Relaxed structures from a DFT study of an adlayer of atomic Co on Co(0001)

They can include metastable forms and reference structures, such as a clean host or a free molecule. Learned potentials proposed many of the starting structures, and made any amorphous part.

A slab (Co65, net moment 106 μB), relaxed in rev-vdW-DF2 with the first 32 atoms held:
65
Lattice="9.913 0 0 -4.9565 8.5849 0 0 0 22.5" pbc="T T F"
Co 0 1.431 6
Co 2.478 1.431 6
Co 4.957 1.431 6
Co 7.435 1.431 6
Co -1.239 3.577 6
Co 1.239 3.577 6
Co 3.717 3.577 6
Co 6.196 3.577 6
Co -2.478 5.723 6
Co 0 5.723 6
Co 2.478 5.723 6
Co 4.957 5.723 6
Co -3.717 7.87 6
Co -1.239 7.87 6
Co 1.239 7.87 6
Co 3.717 7.87 6
Co 1.239 0.715 8.001
Co 3.717 0.715 8.001
Co 6.196 0.715 8.001
Co 8.674 0.715 8.001
Co 0 2.862 8.001
Co 2.478 2.862 8.001
Co 4.957 2.862 8.001
Co 7.435 2.862 8.001
Co -1.239 5.008 8.001
Co 1.239 5.008 8.001
Co 3.717 5.008 8.001
Co 6.196 5.008 8.001
Co -2.478 7.154 8.001
Co 0 7.154 8.001
Co 2.478 7.154 8.001
Co 4.957 7.154 8.001
Co 0.006 1.425 10.036
Co 2.482 1.428 10.04
Co 4.962 1.429 10.05
Co 7.441 1.429 10.039
Co -1.236 3.575 10.035
Co 1.247 3.575 10.036
Co 3.729 3.57 10.033
Co 6.196 3.57 10.033
Co -2.472 5.727 10.033
Co 0.005 5.719 10.039
Co 2.483 5.728 10.033
Co -3.706 7.863 10.033
Co -1.234 7.866 10.049
Co 3.716 7.863 10.033
Co 4.962 5.72 10.051
Co 1.245 7.866 10.05
Co 1.242 0.72 11.979
Co 3.717 0.716 11.986
Co 6.202 0.716 11.985
Co 8.676 0.72 11.978
Co 0.003 2.86 11.974
Co 2.476 2.857 11.978
Co 4.959 2.865 12.006
Co 7.443 2.857 11.978
Co -1.231 5.003 11.978
Co 1.236 5.003 11.978
Co 3.67 4.977 12.007
Co 6.248 4.978 12.007
Co 0.003 7.149 11.986
Co 2.486 7.15 12.006
Co -2.48 7.15 12.006
Co 4.96 7.211 12.007
Co 4.959 5.722 13.684

A slab (Co65, net moment 106 μB), relaxed in rev-vdW-DF2 with the first 32 atoms held:
65
Lattice="9.913 0 0 -4.9565 8.5849 0 0 0 22.5" pbc="T T F"
Co 0 1.431 6
Co 2.478 1.431 6
Co 4.957 1.431 6
Co 7.435 1.431 6
Co -1.239 3.577 6
Co 1.239 3.577 6
Co 3.717 3.577 6
Co 6.196 3.577 6
Co -2.478 5.723 6
Co 0 5.723 6
Co 2.478 5.723 6
Co 4.957 5.723 6
Co -3.717 7.87 6
Co -1.239 7.87 6
Co 1.239 7.87 6
Co 3.717 7.87 6
Co 1.239 0.715 8.001
Co 3.717 0.715 8.001
Co 6.196 0.715 8.001
Co 8.674 0.715 8.001
Co 0 2.862 8.001
Co 2.478 2.862 8.001
Co 4.957 2.862 8.001
Co 7.435 2.862 8.001
Co -1.239 5.008 8.001
Co 1.239 5.008 8.001
Co 3.717 5.008 8.001
Co 6.196 5.008 8.001
Co -2.478 7.154 8.001
Co 0 7.154 8.001
Co 2.478 7.154 8.001
Co 4.957 7.154 8.001
Co 0.006 1.428 10.044
Co 2.49 1.429 10.018
Co 4.963 1.426 10.041
Co 7.436 1.43 10.018
Co -1.23 3.572 10.044
Co 1.243 3.571 10.045
Co 3.722 3.574 10.041
Co 6.203 3.574 10.041
Co -2.472 5.723 10.044
Co 0.007 5.72 10.041
Co 2.485 5.723 10.045
Co 4.964 5.714 10.018
Co -3.71 7.866 10.045
Co -1.235 7.864 10.044
Co 1.248 7.864 10.044
Co 3.723 7.866 10.044
Co 1.282 0.738 12.01
Co 3.724 0.712 11.981
Co 6.197 0.712 11.98
Co 8.639 0.736 12.01
Co 0.003 2.856 12.006
Co 2.482 2.862 11.981
Co 4.96 2.86 11.979
Co 7.438 2.862 11.98
Co -1.237 5.005 11.981
Co 1.244 5.005 11.98
Co 3.719 5.004 11.981
Co 6.202 5.004 11.981
Co 4.958 7.106 12.009
Co -2.477 7.154 12.006
Co 0.004 7.154 11.981
Co 2.485 7.154 12.006
Co -4.952 8.582 13.717

A slab (Co65, net moment 106 μB), relaxed in rev-vdW-DF2 with the first 32 atoms held:
65
Lattice="9.913 0 0 -4.9565 8.5849 0 0 0 22.5" pbc="T T F"
Co 0 1.431 6
Co 2.478 1.431 6
Co 4.957 1.431 6
Co 7.435 1.431 6
Co -1.239 3.577 6
Co 1.239 3.577 6
Co 3.717 3.577 6
Co 6.196 3.577 6
Co -2.478 5.723 6
Co 0 5.723 6
Co 2.478 5.723 6
Co 4.957 5.723 6
Co -3.717 7.87 6
Co -1.239 7.87 6
Co 1.239 7.87 6
Co 3.717 7.87 6
Co 1.239 0.715 8.001
Co 3.717 0.715 8.001
Co 6.196 0.715 8.001
Co 8.674 0.715 8.001
Co 0 2.862 8.001
Co 2.478 2.862 8.001
Co 4.957 2.862 8.001
Co 7.435 2.862 8.001
Co -1.239 5.008 8.001
Co 1.239 5.008 8.001
Co 3.717 5.008 8.001
Co 6.196 5.008 8.001
Co -2.478 7.154 8.001
Co 0 7.154 8.001
Co 2.478 7.154 8.001
Co 4.957 7.154 8.001
Co 0.007 1.427 10.041
Co 2.486 1.43 10.043
Co 4.965 1.421 10.017
Co 7.442 1.43 10.043
Co -1.235 3.572 10.043
Co 1.249 3.572 10.043
Co 3.724 3.573 10.043
Co 6.203 3.573 10.044
Co -2.466 5.721 10.017
Co 0.007 5.719 10.039
Co 2.48 5.722 10.017
Co 4.963 5.72 10.043
Co -3.713 7.864 10.045
Co -1.234 7.867 10.041
Co 1.247 7.866 10.04
Co 3.727 7.864 10.044
Co 1.245 0.713 11.979
Co 3.719 0.713 11.98
Co 6.202 0.713 11.979
Co 8.676 0.713 11.98
Co 4.959 2.815 12.01
Co 0.004 2.861 11.981
Co 2.484 2.862 12.004
Co 7.436 2.861 12.005
Co -1.232 5.006 11.979
Co 1.24 5.006 11.979
Co 3.682 5.028 12.009
Co 6.239 5.03 12.009
Co 4.96 7.147 12.007
Co -2.474 7.155 11.98
Co 0.004 7.153 11.977
Co 2.481 7.155 11.979
Co 4.961 4.293 13.717

A slab (Co68, net moment 111.4 μB), relaxed in rev-vdW-DF2 with the first 32 atoms held:
68
Lattice="9.913 0 0 -4.9565 8.5849 0 0 0 22.5" pbc="T T F"
Co 0 1.431 6
Co 2.478 1.431 6
Co 4.957 1.431 6
Co 7.435 1.431 6
Co -1.239 3.577 6
Co 1.239 3.577 6
Co 3.717 3.577 6
Co 6.196 3.577 6
Co -2.478 5.723 6
Co 0 5.723 6
Co 2.478 5.723 6
Co 4.957 5.723 6
Co -3.717 7.87 6
Co -1.239 7.87 6
Co 1.239 7.87 6
Co 3.717 7.87 6
Co 1.239 0.715 8.001
Co 3.717 0.715 8.001
Co 6.196 0.715 8.001
Co 8.674 0.715 8.001
Co 0 2.862 8.001
Co 2.478 2.862 8.001
Co 4.957 2.862 8.001
Co 7.435 2.862 8.001
Co -1.239 5.008 8.001
Co 1.239 5.008 8.001
Co 3.717 5.008 8.001
Co 6.196 5.008 8.001
Co -2.478 7.154 8.001
Co 0 7.154 8.001
Co 2.478 7.154 8.001
Co 4.957 7.154 8.001
Co 0.01 1.435 10.031
Co 2.472 1.423 10.039
Co 4.967 1.432 10.022
Co 7.44 1.431 10.037
Co -1.229 3.581 10.032
Co 1.233 3.57 10.039
Co 3.728 3.579 10.022
Co 6.201 3.577 10.037
Co -2.468 5.727 10.031
Co -0.006 5.716 10.04
Co 2.489 5.725 10.022
Co 4.962 5.723 10.037
Co -3.707 7.874 10.032
Co -1.245 7.862 10.039
Co 1.249 7.871 10.022
Co 3.722 7.87 10.037
Co 1.188 0.687 12.045
Co 3.768 0.742 12.003
Co 6.201 0.718 11.979
Co 8.661 0.708 11.976
Co -0.052 2.832 12.045
Co 2.53 2.889 12.003
Co 4.962 2.864 11.979
Co 7.421 2.855 11.976
Co -1.291 4.978 12.046
Co 1.291 5.036 12.003
Co 3.723 5.011 11.979
Co 6.182 5.001 11.976
Co -2.53 7.125 12.044
Co 4.943 7.147 11.976
Co 0.051 7.181 12.003
Co 2.483 7.157 11.979
Co 2.418 1.396 13.783
Co 1.178 3.541 13.781
Co -0.06 5.689 13.782
Co -1.302 7.834 13.782

A slab (Co68, net moment 111.4 μB), relaxed in rev-vdW-DF2 with the first 32 atoms held:
68
Lattice="9.913 0 0 -4.9565 8.5849 0 0 0 22.5" pbc="T T F"
Co 0 1.431 6
Co 2.478 1.431 6
Co 4.957 1.431 6
Co 7.435 1.431 6
Co -1.239 3.577 6
Co 1.239 3.577 6
Co 3.717 3.577 6
Co 6.196 3.577 6
Co -2.478 5.723 6
Co 0 5.723 6
Co 2.478 5.723 6
Co 4.957 5.723 6
Co -3.717 7.87 6
Co -1.239 7.87 6
Co 1.239 7.87 6
Co 3.717 7.87 6
Co 1.239 0.715 8.001
Co 3.717 0.715 8.001
Co 6.196 0.715 8.001
Co 8.674 0.715 8.001
Co 0 2.862 8.001
Co 2.478 2.862 8.001
Co 4.957 2.862 8.001
Co 7.435 2.862 8.001
Co -1.239 5.008 8.001
Co 1.239 5.008 8.001
Co 3.717 5.008 8.001
Co 6.196 5.008 8.001
Co -2.478 7.154 8.001
Co 0 7.154 8.001
Co 2.478 7.154 8.001
Co 4.957 7.154 8.001
Co 0.001 1.424 10.027
Co 2.485 1.427 10.047
Co 7.43 1.425 10.04
Co -1.237 3.575 10.037
Co 1.247 3.576 10.037
Co 3.718 3.566 10.027
Co 6.19 3.573 10.039
Co -2.479 5.725 10.026
Co 0.005 5.729 10.037
Co 2.486 5.726 10.032
Co 4.964 5.71 10.01
Co -3.697 7.878 10.025
Co 1.231 7.874 10.028
Co 3.71 7.878 10.011
Co 4.953 1.429 10.059
Co -1.237 7.876 10.052
Co 4.956 7.153 11.935
Co 3.705 0.71 12.015
Co 6.194 0.718 11.998
Co 1.222 0.755 12.03
Co 8.673 0.755 12.015
Co 0.003 2.868 11.981
Co 2.472 2.861 11.994
Co 4.958 2.86 11.998
Co 7.438 2.863 11.984
Co -1.231 5.005 11.982
Co 1.217 4.993 12.006
Co 3.721 4.96 12.011
Co 6.23 4.986 12.012
Co -2.455 7.118 12.032
Co -0.003 7.148 11.999
Co 2.44 7.18 12.011
Co 2.561 5.772 13.831
Co 4.95 5.774 13.837
Co 3.758 7.838 13.839
Co -3.743 7.862 13.816

A slab (Co68, net moment 111.5 μB), relaxed in rev-vdW-DF2 with the first 32 atoms held:
68
Lattice="9.913 0 0 -4.9565 8.5849 0 0 0 22.5" pbc="T T F"
Co 0 1.431 6
Co 2.478 1.431 6
Co 4.957 1.431 6
Co 7.435 1.431 6
Co -1.239 3.577 6
Co 1.239 3.577 6
Co 3.717 3.577 6
Co 6.196 3.577 6
Co -2.478 5.723 6
Co 0 5.723 6
Co 2.478 5.723 6
Co 4.957 5.723 6
Co -3.717 7.87 6
Co -1.239 7.87 6
Co 1.239 7.87 6
Co 3.717 7.87 6
Co 1.239 0.715 8.001
Co 3.717 0.715 8.001
Co 6.196 0.715 8.001
Co 8.674 0.715 8.001
Co 0 2.862 8.001
Co 2.478 2.862 8.001
Co 4.957 2.862 8.001
Co 7.435 2.862 8.001
Co -1.239 5.008 8.001
Co 1.239 5.008 8.001
Co 3.717 5.008 8.001
Co 6.196 5.008 8.001
Co -2.478 7.154 8.001
Co 0 7.154 8.001
Co 2.478 7.154 8.001
Co 4.957 7.154 8.001
Co 0.002 1.425 10.025
Co 2.485 1.426 10.048
Co 7.431 1.425 10.041
Co -1.236 3.575 10.04
Co 1.248 3.575 10.037
Co 3.719 3.565 10.029
Co 6.191 3.571 10.04
Co -2.478 5.725 10.027
Co 0.005 5.729 10.038
Co 2.486 5.726 10.033
Co 4.964 5.709 10.011
Co -3.695 7.877 10.027
Co 1.231 7.874 10.028
Co 3.712 7.877 10.011
Co 4.954 1.429 10.061
Co -1.236 7.875 10.053
Co 4.958 7.151 11.938
Co 3.707 0.708 12.019
Co 6.196 0.718 12
Co 1.224 0.753 12.029
Co 8.675 0.754 12.015
Co 0.005 2.866 11.983
Co 2.473 2.858 11.995
Co 4.959 2.859 12.002
Co 7.439 2.861 11.986
Co -1.229 5.004 11.983
Co 1.219 4.99 12.005
Co 3.724 4.96 12.013
Co 6.232 4.984 12.012
Co -2.454 7.118 12.035
Co 0.001 7.148 12.001
Co 2.441 7.179 12.011
Co 2.566 5.771 13.831
Co 4.955 5.773 13.839
Co 3.76 7.836 13.841
Co -3.743 7.867 13.82

A slab (Co68, net moment 111.7 μB), relaxed in rev-vdW-DF2 with the first 32 atoms held:
68
Lattice="9.913 0 0 -4.9565 8.5849 0 0 0 22.5" pbc="T T F"
Co 0 1.431 6
Co 2.478 1.431 6
Co 4.957 1.431 6
Co 7.435 1.431 6
Co -1.239 3.577 6
Co 1.239 3.577 6
Co 3.717 3.577 6
Co 6.196 3.577 6
Co -2.478 5.723 6
Co 0 5.723 6
Co 2.478 5.723 6
Co 4.957 5.723 6
Co -3.717 7.87 6
Co -1.239 7.87 6
Co 1.239 7.87 6
Co 3.717 7.87 6
Co 1.239 0.715 8.001
Co 3.717 0.715 8.001
Co 6.196 0.715 8.001
Co 8.674 0.715 8.001
Co 0 2.862 8.001
Co 2.478 2.862 8.001
Co 4.957 2.862 8.001
Co 7.435 2.862 8.001
Co -1.239 5.008 8.001
Co 1.239 5.008 8.001
Co 3.717 5.008 8.001
Co 6.196 5.008 8.001
Co -2.478 7.154 8.001
Co 0 7.154 8.001
Co 2.478 7.154 8.001
Co 4.957 7.154 8.001
Co -0.001 1.431 10.048
Co 2.482 1.423 10.025
Co 4.96 1.426 10.03
Co 7.435 1.432 10.047
Co -1.24 3.576 10.046
Co 1.243 3.57 10.026
Co 3.717 3.558 10.012
Co -2.472 5.723 10.029
Co 0 5.726 10.032
Co 2.472 5.727 10.004
Co 4.974 5.733 10.011
Co -3.709 7.87 10.025
Co -1.235 7.867 10.041
Co 1.236 7.869 10.031
Co 3.726 7.87 10.026
Co 6.192 3.579 10.062
Co 3.718 5.008 11.948
Co 1.237 0.716 11.977
Co 3.715 0.714 11.983
Co 6.184 0.72 11.995
Co 8.671 0.72 11.995
Co 2.471 2.838 12.013
Co 4.942 2.837 12.041
Co -0.005 2.863 11.995
Co 7.426 2.867 12.007
Co -1.248 5.016 11.995
Co 1.213 4.994 12.022
Co 6.21 5.032 12.04
Co -2.478 7.156 11.983
Co -0.011 7.161 12.023
Co 2.477 7.183 12.021
Co 4.973 7.172 12.013
Co 2.537 4.322 13.874
Co 4.931 4.31 13.857
Co 1.357 6.371 13.875
Co 3.72 6.375 13.874

A slab (Co70, net moment 114.7 μB), relaxed in rev-vdW-DF2 with the first 32 atoms held:
70
Lattice="9.913 0 0 -4.9565 8.5849 0 0 0 22.5" pbc="T T F"
Co 0 1.431 6
Co 2.478 1.431 6
Co 4.957 1.431 6
Co 7.435 1.431 6
Co -1.239 3.577 6
Co 1.239 3.577 6
Co 3.717 3.577 6
Co 6.196 3.577 6
Co -2.478 5.723 6
Co 0 5.723 6
Co 2.478 5.723 6
Co 4.957 5.723 6
Co -3.717 7.87 6
Co -1.239 7.87 6
Co 1.239 7.87 6
Co 3.717 7.87 6
Co 1.239 0.715 8.001
Co 3.717 0.715 8.001
Co 6.196 0.715 8.001
Co 8.674 0.715 8.001
Co 0 2.862 8.001
Co 2.478 2.862 8.001
Co 4.957 2.862 8.001
Co 7.435 2.862 8.001
Co -1.239 5.008 8.001
Co 1.239 5.008 8.001
Co 3.717 5.008 8.001
Co 6.196 5.008 8.001
Co -2.478 7.154 8.001
Co 0 7.154 8.001
Co 2.478 7.154 8.001
Co 4.957 7.154 8.001
Co -0.008 1.436 10.028
Co 2.482 1.432 10.031
Co 4.958 1.423 10.022
Co 7.425 1.436 10.034
Co -1.243 3.581 10.047
Co 1.231 3.581 10.03
Co 3.711 3.581 10.012
Co 6.203 3.579 10.022
Co -2.476 5.72 10.008
Co 2.471 5.729 10.03
Co 4.957 5.72 10.031
Co -3.713 7.867 10.034
Co -1.235 7.869 10.008
Co 1.234 7.871 10.047
Co 3.709 7.874 10.028
Co -0.003 5.725 10.053
Co 1.203 0.729 12.008
Co 3.715 0.664 12.029
Co 6.216 0.707 12.033
Co 8.661 0.723 11.983
Co 7.452 2.849 12.034
Co -0.003 2.859 11.993
Co 2.44 2.881 12.02
Co 4.952 2.864 11.972
Co -1.23 4.992 11.996
Co 1.239 5.009 11.993
Co 3.682 5.032 12.021
Co 6.239 5.035 12.029
Co -2.416 7.118 11.979
Co 0.018 7.154 11.996
Co 2.479 7.159 11.992
Co 4.927 7.179 12.008
Co -3.569 7.785 13.772
Co 2.524 1.433 13.858
Co 4.917 1.479 13.877
Co 3.74 3.565 13.882
Co 6.134 3.589 13.878
Co 4.979 5.684 13.858

A slab (Co70, net moment 114.9 μB), relaxed in rev-vdW-DF2 with the first 32 atoms held:
70
Lattice="9.913 0 0 -4.9565 8.5849 0 0 0 22.5" pbc="T T F"
Co 0 1.431 6
Co 2.478 1.431 6
Co 4.957 1.431 6
Co 7.435 1.431 6
Co -1.239 3.577 6
Co 1.239 3.577 6
Co 3.717 3.577 6
Co 6.196 3.577 6
Co -2.478 5.723 6
Co 0 5.723 6
Co 2.478 5.723 6
Co 4.957 5.723 6
Co -3.717 7.87 6
Co -1.239 7.87 6
Co 1.239 7.87 6
Co 3.717 7.87 6
Co 1.239 0.715 8.001
Co 3.717 0.715 8.001
Co 6.196 0.715 8.001
Co 8.674 0.715 8.001
Co 0 2.862 8.001
Co 2.478 2.862 8.001
Co 4.957 2.862 8.001
Co 7.435 2.862 8.001
Co -1.239 5.008 8.001
Co 1.239 5.008 8.001
Co 3.717 5.008 8.001
Co 6.196 5.008 8.001
Co -2.478 7.154 8.001
Co 0 7.154 8.001
Co 2.478 7.154 8.001
Co 4.957 7.154 8.001
Co 0 1.443 10.037
Co 2.481 1.434 10.033
Co 4.957 1.422 10.006
Co 7.431 1.433 10.032
Co -1.232 3.58 10.035
Co 1.23 3.581 10.034
Co 3.709 3.582 10.006
Co 6.203 3.581 10.007
Co -2.473 5.728 10.032
Co 2.47 5.729 10.035
Co 4.955 5.719 10.032
Co -3.709 7.865 10.034
Co -1.24 7.863 10.032
Co 1.239 7.862 10.035
Co 3.707 7.864 10.037
Co -0.002 5.724 10.052
Co 1.208 0.697 12.006
Co 3.716 0.675 12.022
Co 6.195 0.675 12.021
Co 8.704 0.698 12.007
Co -0.001 2.852 12.017
Co 2.442 2.883 12.02
Co 4.957 2.861 11.959
Co 7.47 2.882 12.021
Co -1.239 5.009 11.988
Co 1.234 5.011 11.988
Co 3.681 5.03 12.02
Co 6.23 5.029 12.022
Co -2.487 7.159 12.007
Co -0.001 7.153 11.988
Co 2.487 7.16 12.017
Co 4.958 7.191 12.006
Co 2.54 1.473 13.838
Co 7.367 1.469 13.837
Co 4.951 5.65 13.838
Co 4.954 1.483 13.882
Co 3.76 3.554 13.879
Co 6.15 3.554 13.881

A slab (Co70, net moment 114.6 μB), relaxed in rev-vdW-DF2 with the first 32 atoms held:
70
Lattice="9.913 0 0 -4.9565 8.5849 0 0 0 22.5" pbc="T T F"
Co 0 1.431 6
Co 2.478 1.431 6
Co 4.957 1.431 6
Co 7.435 1.431 6
Co -1.239 3.577 6
Co 1.239 3.577 6
Co 3.717 3.577 6
Co 6.196 3.577 6
Co -2.478 5.723 6
Co 0 5.723 6
Co 2.478 5.723 6
Co 4.957 5.723 6
Co -3.717 7.87 6
Co -1.239 7.87 6
Co 1.239 7.87 6
Co 3.717 7.87 6
Co 1.239 0.715 8.001
Co 3.717 0.715 8.001
Co 6.196 0.715 8.001
Co 8.674 0.715 8.001
Co 0 2.862 8.001
Co 2.478 2.862 8.001
Co 4.957 2.862 8.001
Co 7.435 2.862 8.001
Co -1.239 5.008 8.001
Co 1.239 5.008 8.001
Co 3.717 5.008 8.001
Co 6.196 5.008 8.001
Co -2.478 7.154 8.001
Co 0 7.154 8.001
Co 2.478 7.154 8.001
Co 4.957 7.154 8.001
Co 0.001 1.436 10.046
Co 2.479 1.433 10.032
Co 4.952 1.433 10.026
Co 7.443 1.436 10.023
Co -1.235 3.578 10.047
Co 1.227 3.571 10.004
Co 3.717 3.571 10.026
Co 6.202 3.58 10.033
Co -2.478 5.729 10.046
Co 0.001 5.725 10.032
Co 2.473 5.726 10.026
Co 4.965 5.728 10.023
Co -3.713 7.871 10.047
Co -1.251 7.864 10.004
Co 1.239 7.864 10.026
Co 3.724 7.873 10.033
Co 1.209 0.7 12.013
Co 3.708 0.668 12.006
Co 6.22 0.73 11.981
Co 8.671 0.72 11.993
Co -0.014 2.856 12.006
Co 2.432 2.881 12.006
Co 4.995 2.885 12.038
Co 7.436 2.86 11.992
Co -1.269 4.993 12.013
Co 1.23 4.961 12.006
Co 3.742 5.023 11.981
Co 6.193 5.012 11.993
Co -2.493 7.148 12.006
Co -0.046 7.173 12.006
Co 2.517 7.177 12.038
Co 4.958 7.153 11.992
Co 4.904 1.388 13.847
Co 2.546 1.476 13.847
Co 3.656 3.559 13.847
Co 2.426 5.68 13.847
Co 0.068 5.768 13.847
Co 1.178 7.851 13.847

A slab (Co70, net moment 115.2 μB), relaxed in rev-vdW-DF2 with the first 32 atoms held:
70
Lattice="9.913 0 0 -4.9565 8.5849 0 0 0 22.5" pbc="T T F"
Co 0 1.431 6
Co 2.478 1.431 6
Co 4.957 1.431 6
Co 7.435 1.431 6
Co -1.239 3.577 6
Co 1.239 3.577 6
Co 3.717 3.577 6
Co 6.196 3.577 6
Co -2.478 5.723 6
Co 0 5.723 6
Co 2.478 5.723 6
Co 4.957 5.723 6
Co -3.717 7.87 6
Co -1.239 7.87 6
Co 1.239 7.87 6
Co 3.717 7.87 6
Co 1.239 0.715 8.001
Co 3.717 0.715 8.001
Co 6.196 0.715 8.001
Co 8.674 0.715 8.001
Co 0 2.862 8.001
Co 2.478 2.862 8.001
Co 4.957 2.862 8.001
Co 7.435 2.862 8.001
Co -1.239 5.008 8.001
Co 1.239 5.008 8.001
Co 3.717 5.008 8.001
Co 6.196 5.008 8.001
Co -2.478 7.154 8.001
Co 0 7.154 8.001
Co 2.478 7.154 8.001
Co 4.957 7.154 8.001
Co -0.012 1.426 10.048
Co 2.479 1.424 10.028
Co 4.958 1.425 10.047
Co -1.237 3.559 10.028
Co 1.235 3.577 10.029
Co 3.722 3.581 10.036
Co 6.195 3.57 10.016
Co -2.489 5.72 9.989
Co 0.011 5.727 10.014
Co 2.481 5.738 10.044
Co 4.958 5.729 10.039
Co -3.727 7.881 10.016
Co -1.232 7.875 10.019
Co 1.246 7.875 10.037
Co 3.705 7.878 10.042
Co 7.438 1.427 10.052
Co -1.249 5.01 11.943
Co 3.71 0.736 12.037
Co 6.188 0.715 12
Co 8.673 0.73 12.03
Co 1.24 0.757 12.022
Co 7.396 2.846 12.019
Co 0.039 2.863 12.04
Co 2.485 2.859 11.978
Co 4.944 2.853 11.993
Co 1.274 4.99 12.015
Co 3.692 4.997 12.018
Co 6.185 4.955 12.016
Co -2.487 7.154 11.961
Co 0.029 7.166 12.016
Co 2.474 7.152 12.02
Co 4.919 7.188 12.019
Co -1.278 3.619 13.827
Co -0.051 5.688 13.845
Co 5.05 5.787 13.844
Co -2.474 5.726 13.871
Co -1.264 7.787 13.88
Co -3.674 7.857 13.864

A slab (Co72, net moment 118.1 μB), relaxed in rev-vdW-DF2 with the first 32 atoms held:
72
Lattice="9.913 0 0 -4.9565 8.5849 0 0 0 22.5" pbc="T T F"
Co 0 1.431 6
Co 2.478 1.431 6
Co 4.957 1.431 6
Co 7.435 1.431 6
Co -1.239 3.577 6
Co 1.239 3.577 6
Co 3.717 3.577 6
Co 6.196 3.577 6
Co -2.478 5.723 6
Co 0 5.723 6
Co 2.478 5.723 6
Co 4.957 5.723 6
Co -3.717 7.87 6
Co -1.239 7.87 6
Co 1.239 7.87 6
Co 3.717 7.87 6
Co 1.239 0.715 8.001
Co 3.717 0.715 8.001
Co 6.196 0.715 8.001
Co 8.674 0.715 8.001
Co 0 2.862 8.001
Co 2.478 2.862 8.001
Co 4.957 2.862 8.001
Co 7.435 2.862 8.001
Co -1.239 5.008 8.001
Co 1.239 5.008 8.001
Co 3.717 5.008 8.001
Co 6.196 5.008 8.001
Co -2.478 7.154 8.001
Co 0 7.154 8.001
Co 2.478 7.154 8.001
Co 4.957 7.154 8.001
Co -0.002 1.426 10.035
Co 2.476 1.425 10.035
Co 4.954 1.426 10.035
Co 7.432 1.426 10.035
Co -1.241 3.563 10.024
Co 1.237 3.563 10.024
Co 3.716 3.563 10.024
Co 6.194 3.563 10.024
Co -2.48 5.733 10.004
Co -0.002 5.732 10.004
Co 2.476 5.732 10.004
Co 4.954 5.732 10.004
Co -3.721 7.867 10.026
Co -1.242 7.867 10.026
Co 1.236 7.867 10.026
Co 3.714 7.867 10.025
Co 1.236 0.724 11.995
Co 3.714 0.724 11.995
Co 6.192 0.724 11.994
Co 8.67 0.724 11.994
Co -0.002 2.843 12.045
Co 2.476 2.843 12.046
Co 4.954 2.844 12.047
Co 7.432 2.844 12.046
Co -1.241 5.015 11.988
Co 1.237 5.015 11.988
Co 3.715 5.015 11.989
Co 6.193 5.015 11.989
Co -2.481 7.186 12.044
Co -0.002 7.186 12.044
Co 2.476 7.186 12.043
Co 4.953 7.186 12.044
Co -2.482 4.312 13.925
Co -0.005 4.312 13.924
Co 2.473 4.311 13.924
Co 4.953 4.311 13.925
Co -1.244 6.365 13.925
Co 1.235 6.363 13.925
Co 3.712 6.363 13.925
Co 6.19 6.364 13.925

A slab (Co72, net moment 117.6 μB), relaxed in rev-vdW-DF2 with the first 32 atoms held:
72
Lattice="9.913 0 0 -4.9565 8.5849 0 0 0 22.5" pbc="T T F"
Co 0 1.431 6
Co 2.478 1.431 6
Co 4.957 1.431 6
Co 7.435 1.431 6
Co -1.239 3.577 6
Co 1.239 3.577 6
Co 3.717 3.577 6
Co 6.196 3.577 6
Co -2.478 5.723 6
Co 0 5.723 6
Co 2.478 5.723 6
Co 4.957 5.723 6
Co -3.717 7.87 6
Co -1.239 7.87 6
Co 1.239 7.87 6
Co 3.717 7.87 6
Co 1.239 0.715 8.001
Co 3.717 0.715 8.001
Co 6.196 0.715 8.001
Co 8.674 0.715 8.001
Co 0 2.862 8.001
Co 2.478 2.862 8.001
Co 4.957 2.862 8.001
Co 7.435 2.862 8.001
Co -1.239 5.008 8.001
Co 1.239 5.008 8.001
Co 3.717 5.008 8.001
Co 6.196 5.008 8.001
Co -2.478 7.154 8.001
Co 0 7.154 8.001
Co 2.478 7.154 8.001
Co 4.957 7.154 8.001
Co -0.002 1.428 10.017
Co 2.477 1.428 10.017
Co 4.955 1.428 10.017
Co 7.433 1.428 10.017
Co -1.242 3.591 10.012
Co 1.237 3.591 10.012
Co 3.715 3.591 10.012
Co 6.193 3.591 10.012
Co -2.482 5.715 10.042
Co -0.004 5.715 10.042
Co 2.474 5.715 10.042
Co 4.953 5.715 10.042
Co -3.719 7.859 10.032
Co -1.241 7.859 10.032
Co 1.237 7.859 10.032
Co 3.716 7.859 10.032
Co 1.236 0.674 12.024
Co 3.715 0.674 12.024
Co 6.193 0.674 12.023
Co 8.672 0.674 12.024
Co -0.003 2.86 11.979
Co 2.476 2.86 11.979
Co 4.954 2.861 11.98
Co 7.432 2.861 11.98
Co -1.242 5.035 12.049
Co 1.236 5.035 12.049
Co 3.714 5.035 12.049
Co 6.193 5.035 12.049
Co -2.481 7.149 11.995
Co -0.002 7.149 11.995
Co 2.476 7.149 11.995
Co 4.954 7.149 11.995
Co -0.003 1.484 13.883
Co 2.474 1.483 13.883
Co 4.953 1.483 13.883
Co 7.431 1.484 13.882
Co -1.242 3.556 13.901
Co 1.237 3.556 13.9
Co 3.714 3.554 13.901
Co 6.193 3.555 13.901
